Relaxed point defects in PtN2 (Pa-3)

Each is one defect in a periodic cell, named by the atoms that it adds and removes. Nearby atoms may have rearranged, and its site needn't be the most stable one. Unless it was free, the lattice is the bulk crystal's, which may come from another functional.

One interstitial Co atom (CoN64Pt32, net moment 1 μB), relaxed in r2SCAN with the lattice free:
97
Lattice="9.6939 0.0005 -0.0021 0.0004 9.7498 0.0056 -0.0021 0.0057 9.681" pbc="T T T"
Pt 7.282 2.429 -0.001
Pt -0.001 4.87 0.013
N 4.468 2.008 0.384
N 9.267 2.002 0.41
N 7.693 4.454 0.416
N 2.836 4.857 0.438
N 9.285 6.896 0.417
N 4.46 6.959 0.386
N 2.823 9.32 0.387
N 7.673 9.334 0.419
Co 3.556 3.55 1.222
N 1.953 1.926 1.999
N 6.93 2.002 2.027
N 0.397 4.494 2.035
N 5.249 4.505 2.037
N 6.86 6.896 2.015
N 1.985 7.013 2.018
N 0.402 9.335 2.016
N 5.278 9.317 2.008
Pt 9.692 2.433 2.428
Pt 7.267 4.878 2.432
Pt 4.857 7.323 2.421
Pt 9.679 7.334 2.433
Pt 2.415 9.735 2.422
Pt 7.289 9.737 2.431
Pt 4.951 2.306 2.521
Pt 2.352 5.045 2.496
N 4.461 0.354 2.843
N 9.286 0.41 2.831
N 2.813 2.755 2.787
N 7.708 2.849 2.844
N 9.26 5.3 2.843
N 7.671 7.715 2.84
N 2.833 7.766 2.841
N 4.436 5.349 2.873
N 2.018 0.402 4.418
N 6.874 0.399 4.441
N 0.412 2.843 4.433
N 6.856 5.278 4.438
N 0.406 7.721 4.444
N 5.261 7.713 4.433
N 5.271 2.821 4.483
N 1.987 5.293 4.491
Pt 2.419 2.419 4.829
Pt 4.844 4.872 4.85
Pt 7.271 7.302 4.847
Pt 0.003 9.74 4.846
Pt 7.281 2.425 4.857
Pt 9.685 4.869 4.857
Pt 2.42 7.313 4.853
Pt 4.857 9.727 4.852
N 9.291 2.014 5.244
N 4.437 6.893 5.249
N 2.842 9.33 5.237
N 4.434 2.001 5.273
N 2.827 4.446 5.263
N 7.676 4.451 5.252
N 9.28 6.893 5.257
N 7.688 9.324 5.26
N 2.004 2.007 6.827
N 5.265 4.456 6.848
N 2.013 6.886 6.849
N 0.404 9.316 6.846
N 6.861 2.016 6.858
N 0.411 4.446 6.862
N 6.868 6.895 6.854
N 5.263 9.336 6.855
Pt 4.856 7.317 7.247
Pt 2.416 9.712 7.235
Pt 4.841 2.425 7.263
Pt 9.688 2.421 7.256
Pt 2.423 4.859 7.266
Pt 7.285 4.867 7.256
Pt 9.692 7.299 7.259
Pt 7.273 9.743 7.265
N 4.452 5.302 7.642
N 4.432 0.403 7.66
N 9.281 0.394 7.66
N 2.812 2.814 7.664
N 7.68 2.842 7.67
N 9.289 5.275 7.673
N 2.834 7.716 7.652
N 7.687 7.721 7.669
N 1.955 0.285 9.201
N 5.294 2.853 9.242
N 1.97 5.383 9.243
N 6.86 0.416 9.273
N 0.385 2.82 9.27
N 6.917 5.301 9.252
N 0.393 7.722 9.269
N 5.278 7.76 9.254
Pt 2.321 2.256 9.609
Pt 4.927 4.993 9.623
Pt 4.854 0.006 9.664
Pt 7.284 7.321 9.679
Pt 2.405 7.368 9.659
Pt 9.669 9.718 9.675
